Relaxed structures from a DFT study of atomic H adsorbed on Ir(111) precovered with 5.8 NH per nm²

They can include metastable forms and reference structures, such as a clean host or a free molecule. Learned potentials proposed many of the starting structures, and made any amorphous part.

A slab (H7Ir96N6), relaxed in rev-vdW-DF2 with the first 64 atoms held:
109
Lattice="10.9144 0 0 -5.4572 9.4522 0 0 0 27.5" pbc="T T F"
Ir 1.364 0.788 6
Ir 4.093 0.788 6
Ir 6.822 0.788 6
Ir 9.55 0.788 6
Ir 0 3.151 6
Ir 2.729 3.151 6
Ir 5.457 3.151 6
Ir 8.186 3.151 6
Ir -1.364 5.514 6
Ir 1.364 5.514 6
Ir 4.093 5.514 6
Ir 6.822 5.514 6
Ir -2.729 7.877 6
Ir 0 7.877 6
Ir 2.729 7.877 6
Ir 5.457 7.877 6
Ir 0 0 8.228
Ir 2.729 0 8.228
Ir 5.457 0 8.228
Ir 8.186 0 8.228
Ir -1.364 2.363 8.228
Ir 1.364 2.363 8.228
Ir 4.093 2.363 8.228
Ir 6.822 2.363 8.228
Ir -2.729 4.726 8.228
Ir 0 4.726 8.228
Ir 2.729 4.726 8.228
Ir 5.457 4.726 8.228
Ir -4.093 7.089 8.228
Ir -1.364 7.089 8.228
Ir 1.364 7.089 8.228
Ir 4.093 7.089 8.228
Ir 0 1.575 10.456
Ir 2.729 1.575 10.456
Ir 5.457 1.575 10.456
Ir 8.186 1.575 10.456
Ir -1.364 3.938 10.456
Ir 1.364 3.938 10.456
Ir 4.093 3.938 10.456
Ir 6.822 3.938 10.456
Ir -2.729 6.301 10.456
Ir 0 6.301 10.456
Ir 2.729 6.301 10.456
Ir 5.457 6.301 10.456
Ir -4.093 8.665 10.456
Ir -1.364 8.665 10.456
Ir 1.364 8.665 10.456
Ir 4.093 8.665 10.456
Ir 1.364 0.788 12.684
Ir 4.093 0.788 12.684
Ir 6.822 0.788 12.684
Ir 9.55 0.788 12.684
Ir 0 3.151 12.684
Ir 2.729 3.151 12.684
Ir 5.457 3.151 12.684
Ir 8.186 3.151 12.684
Ir -1.364 5.514 12.684
Ir 1.364 5.514 12.684
Ir 4.093 5.514 12.684
Ir 6.822 5.514 12.684
Ir -2.729 7.877 12.684
Ir 0 7.877 12.684
Ir 2.729 7.877 12.684
Ir 5.457 7.877 12.684
Ir 2.728 0.002 14.869
Ir 8.189 0.006 14.913
Ir 9.546 2.349 14.885
Ir 1.375 2.372 14.918
Ir 4.108 2.356 14.921
Ir 6.813 2.364 14.878
Ir -2.727 4.74 14.889
Ir 0.002 4.728 14.911
Ir 2.743 4.722 14.879
Ir 5.464 4.724 14.907
Ir -4.089 7.093 14.913
Ir -1.352 7.088 14.881
Ir 1.377 7.083 14.933
Ir 4.084 7.086 14.929
Ir -5.454 9.447 14.897
Ir -0.017 9.434 14.922
Ir 0.028 1.579 17.058
Ir 2.749 1.652 17.125
Ir -1.357 3.9 17.095
Ir 1.359 3.889 17.149
Ir 6.858 3.955 17.148
Ir -2.749 6.29 17.113
Ir 5.515 6.302 17.135
Ir -4.146 8.659 17.139
Ir 1.387 8.689 17.11
Ir 5.455 1.587 17.159
Ir 4.164 3.886 17.166
Ir 0.012 6.298 17.184
Ir -1.36 8.668 17.236
Ir 4.132 8.678 17.161
Ir 8.249 1.551 17.302
Ir 2.755 6.333 17.274
N 2.638 0.09 18.371
N 6.777 0.747 18.439
N 8.228 3.229 18.442
N 1.351 5.435 18.434
N 4.203 5.476 18.415
N -1.417 7.017 18.426
H 4.165 8.67 18.765
H 2.615 0.1 19.395
H 4.224 5.482 19.439
H 6.781 0.726 19.464
H 8.233 3.251 19.465
H 1.318 5.435 19.459
H -1.421 7.013 19.452
